Relaxed structures: Ni3Sn2 with Au on 6 of 12 Ni sites and Zn on 4 of 8 Sn sites

The cell and atoms relaxed within their starting symmetry. The learned potential PET-MAD chose the sites of any additives.

The crystal (Au6Ni6Sn4Zn4), relaxed in r2SCAN:
{"group": "Pm", "cell": {"a": 7.31, "b": 5.399, "c": 8.254, "beta": 91.12}, "sites": [["Au", "2c", 0.2282, 0.2486, 0.6409], ["Au", "2c", 0.2502, 0.2476, 0.1138], ["Au", "2c", 0.7595, 0.2461, 0.8732], ["Ni", "1a", 0.0976, 0, 0.3759], ["Ni", "1a", 0.5946, 0, 0.1235], ["Ni", "1b", 0.4185, 0.5, 0.8754], ["Ni", "1b", 0.9054, 0.5, 0.6254], ["Ni", "2c", 0.7583, 0.237, 0.3772], ["Sn", "1a", 0.4523, 0, 0.4033], ["Sn", "1b", 0.0514, 0.5, 0.3512], ["Sn", "1b", 0.5713, 0.5, 0.588], ["Sn", "1b", 0.6148, 0.5, 0.1466], ["Zn", "1a", 0.4151, 0, 0.8679], ["Zn", "1a", 0.8936, 0, 0.6164], ["Zn", "1a", 0.9191, 0, 0.1314], ["Zn", "1b", 0.074, 0.5, 0.8848]]}
